Relaxed crystal structures

Ni(SCN)2 (C2/m), relaxed in r2SCAN+rVV10:
{"group": "C2/m", "cell": {"a": 10.399, "b": 3.609, "c": 6.052, "beta": 105.67}, "sites": [["Ni", "2a", 0, 0, 0], ["N", "4i", 0.8653, 0, 0.1698], ["C", "4i", 0.7627, 0, 0.2129], ["S", "4i", 0.616, 0, 0.2652]]}

Ru(SCN)2 (C2/m), relaxed in r2SCAN+rVV10:
{"group": "C2/m", "cell": {"a": 10.507, "b": 3.595, "c": 6.08, "beta": 112.13}, "sites": [["Ru", "2a", 0, 0, 0], ["N", "4i", 0.8699, 0, 0.1675], ["C", "4i", 0.7729, 0, 0.2165], ["S", "4i", 0.6242, 0, 0.2557]]}

Fe(SCN)2 (C2/m), relaxed in r2SCAN+rVV10:
{"group": "C2/m", "cell": {"a": 10.207, "b": 3.442, "c": 6.038, "beta": 109.86}, "sites": [["Fe", "2a", 0, 0, 0], ["N", "4i", 0.8727, 0, 0.1609], ["C", "4i", 0.7725, 0, 0.212], ["S", "4i", 0.6188, 0, 0.25]]}

Be(SCN)2 (P-4m2), relaxed in r2SCAN+rVV10:
{"group": "P-4m2", "cell": {"a": 3.255, "c": 9.892}, "sites": [["Be", "1a", 0, 0, 0], ["N", "2g", 0, 0.5, 0.0826], ["C", "2g", 0, 0.5, 0.2062], ["S", "2g", 0, 0.5, 0.3629]]}

Be(SCN)2 (C2), relaxed in r2SCAN+rVV10:
{"group": "C2", "cell": {"a": 4.597, "b": 4.627, "c": 9.786, "beta": 98.28}, "sites": [["Be", "2a", 0, 0, 0], ["C", "4c", 0.2396, 0.2989, 0.2048], ["N", "4c", 0.2256, 0.7656, 0.9156], ["S", "4c", 0.1941, 0.3345, 0.3579]]}

Al(SCN)3 (P-31m), relaxed in r2SCAN+rVV10:
{"group": "P-31m", "cell": {"a": 5.841, "c": 10.596}, "sites": [["Al", "2c", "1/3", "2/3", 0], ["N", "6k", 0.4094, 0, 0.1041], ["C", "6k", 0.3664, 0, 0.2169], ["S", "6k", 0.3199, 0, 0.3607]]}

Be(SCN)2 (P3m1), relaxed in r2SCAN+rVV10:
{"group": "P3m1", "cell": {"a": 3.356, "c": 10.413}, "sites": [["Be", "1a", 0, 0, 0], ["N", "1a", 0, 0, 0.146], ["C", "1a", 0, 0, 0.2603], ["S", "1a", 0, 0, 0.4104], ["N", "1b", "1/3", "2/3", 0.9354], ["C", "1b", "1/3", "2/3", 0.8153], ["S", "1b", "1/3", "2/3", 0.6675]]}

CuCo(SCN)4 (P2/m), relaxed in r2SCAN+rVV10:
{"group": "P2/m", "cell": {"a": 10.28, "b": 3.64, "c": 5.997, "beta": 102.76}, "sites": [["Co", "1a", 0, 0, 0], ["Cu", "1e", 0.5, 0.5, 0], ["N", "2m", 0.8675, 0, 0.1608], ["C", "2m", 0.7666, 0, 0.2209], ["S", "2m", 0.6235, 0, 0.2922], ["N", "2n", 0.3629, 0.5, 0.1609], ["C", "2n", 0.2574, 0.5, 0.2023], ["S", "2n", 0.1071, 0.5, 0.2538]]}

LiCo(SCN)4 (P2/m), relaxed in r2SCAN+rVV10:
{"group": "P2/m", "cell": {"a": 10.481, "b": 3.515, "c": 6.274, "beta": 111.05}, "sites": [["Co", "1a", 0, 0, 0], ["Li", "1e", 0.5, 0.5, 0], ["N", "2m", 0.8845, 0, 0.1653], ["C", "2m", 0.7897, 0, 0.2233], ["S", "2m", 0.6598, 0, 0.3025], ["N", "2n", 0.3727, 0.5, 0.1862], ["C", "2n", 0.2674, 0.5, 0.208], ["S", "2n", 0.1145, 0.5, 0.2353]]}

BeFe(SCN)4 (P2/m), relaxed in r2SCAN+rVV10:
{"group": "P2/m", "cell": {"a": 10.019, "b": 3.543, "c": 5.926, "beta": 104.59}, "sites": [["Fe", "1a", 0, 0, 0], ["Be", "1e", 0.5, 0.5, 0], ["N", "2m", 0.8693, 0, 0.1801], ["C", "2m", 0.767, 0, 0.2405], ["S", "2m", 0.6159, 0, 0.2978], ["N", "2n", 0.3706, 0.5, 0.1285], ["C", "2n", 0.2654, 0.5, 0.1779], ["S", "2n", 0.1127, 0.5, 0.2362]]}
